Relaxed structures: Zn(0001) on Ti-ended Ti2AlC(0001) (211 MAX structure)

The metal film is strained to fit the substrate, and the learned potential PET-MAD placed it. DFT then relaxed the substrate's upper half and the film's two nearest planes, with the rest of the film rigid.

The substrate's slab alone (14 Al, 14 C and 28 Ti atoms), relaxed in r2SCAN+rVV10:
56
Lattice="1.5247 -7.9226 0 7.6235 -2.6409 0 0 0 31.5524" pbc="T T F"
Al 6.098 -8.803 5.5
Al 1.524 -6.162 5.5
Al 4.574 -6.162 5.5
Al 7.623 -6.162 5.5
Al 3.049 -3.521 5.5
Al 6.098 -3.521 5.5
Al 1.524 -0.88 5.5
Ti 7.623 -9.683 7.73
Ti 3.049 -7.043 7.73
Ti 6.098 -7.043 7.73
Ti 1.524 -4.402 7.73
Ti 4.573 -4.402 7.73
Ti 7.623 -4.402 7.73
Ti 3.049 -1.761 7.73
C 4.574 -7.923 8.892
C 7.623 -7.923 8.892
C 3.049 -5.282 8.892
C 6.098 -5.282 8.892
C 1.524 -2.641 8.892
C 4.574 -2.641 8.892
C 0 0 8.892
Ti 6.099 -8.803 10.03
Ti 1.525 -6.162 10.03
Ti 4.574 -6.162 10.03
Ti 7.624 -6.162 10.03
Ti 3.049 -3.521 10.03
Ti 6.099 -3.521 10.03
Ti 1.525 -0.88 10.03
Al 7.624 -9.683 12.305
Al 3.049 -7.042 12.305
Al 6.099 -7.042 12.305
Al 1.525 -4.401 12.305
Al 4.574 -4.401 12.305
Al 7.624 -4.401 12.305
Al 3.049 -1.761 12.305
Ti 6.098 -8.802 14.572
Ti 1.524 -6.161 14.572
Ti 4.573 -6.161 14.572
Ti 7.623 -6.161 14.572
Ti 3.049 -3.52 14.572
Ti 6.098 -3.52 14.572
Ti 1.524 -0.88 14.572
C 4.573 -7.922 15.747
C 7.623 -7.922 15.747
C 3.049 -5.281 15.747
C 6.098 -5.281 15.747
C 1.524 -2.641 15.747
C 4.573 -2.641 15.747
C -0.001 0 15.747
Ti 7.623 -9.683 16.864
Ti 3.049 -7.042 16.864
Ti 6.098 -7.042 16.864
Ti 1.524 -4.401 16.864
Ti 4.574 -4.401 16.864
Ti 7.623 -4.401 16.864
Ti 3.049 -1.761 16.864

The strained film alone (36 Zn atoms), relaxed in r2SCAN+rVV10:
36
Lattice="1.5247 -7.9226 0 7.6235 -2.6409 0 0 0 31.5524" pbc="T T F"
Zn 7.601 -8.985 19.223
Zn 5.06 -8.105 19.223
Zn 2.518 -7.225 19.223
Zn 7.093 -6.345 19.223
Zn 4.551 -5.464 19.223
Zn 2.01 -4.584 19.223
Zn 6.584 -3.704 19.223
Zn 4.043 -2.823 19.223
Zn 1.502 -1.943 19.223
Zn 6.582 -7.814 21.57
Zn 4.04 -6.933 21.57
Zn 1.499 -6.053 21.57
Zn 6.073 -5.173 21.57
Zn 3.532 -4.292 21.57
Zn 0.991 -3.412 21.57
Zn 5.565 -2.532 21.57
Zn 3.024 -1.652 21.57
Zn 0.483 -0.771 21.57
Zn 7.602 -8.987 23.845
Zn 5.061 -8.106 23.845
Zn 2.52 -7.226 23.845
Zn 7.094 -6.346 23.845
Zn 4.553 -5.465 23.845
Zn 2.011 -4.585 23.845
Zn 6.586 -3.705 23.845
Zn 4.044 -2.825 23.845
Zn 1.503 -1.944 23.845
Zn 6.585 -7.813 26.215
Zn 4.044 -6.933 26.215
Zn 1.503 -6.052 26.215
Zn 6.077 -5.172 26.215
Zn 3.536 -4.292 26.215
Zn 0.995 -3.411 26.215
Zn 5.569 -2.531 26.215
Zn 3.028 -1.651 26.215
Zn 0.487 -0.771 26.215
